Relaxed crystal structures

K2AuAs (Cmcm), relaxed in r2SCAN+rVV10:
{"group": "Cmcm", "cell": {"a": 9.84, "b": 7.57, "c": 6.148}, "sites": [["K", "8g", 0.1719, 0.3492, 0.25], ["Au", "4a", 0, 0, 0], ["As", "4c", 0, 0.7392, 0.25]]}

K2AuAs (Cmme), relaxed in r2SCAN+rVV10:
{"group": "Cmme", "cell": {"a": 10.371, "b": 6.627, "c": 7.083}, "sites": [["K", "8n", 0.1698, 0.25, 0.2846], ["Au", "4c", 0, 0, 0], ["As", "4g", 0, 0.25, 0.7338]]}

Li2CuAs (Cmcm), relaxed in r2SCAN+rVV10:
{"group": "Cmcm", "cell": {"a": 7.628, "b": 6.679, "c": 4.877}, "sites": [["Li", "8g", 0.177, 0.3506, 0.25], ["Cu", "4a", 0, 0, 0], ["As", "4c", 0, 0.7057, 0.25]]}
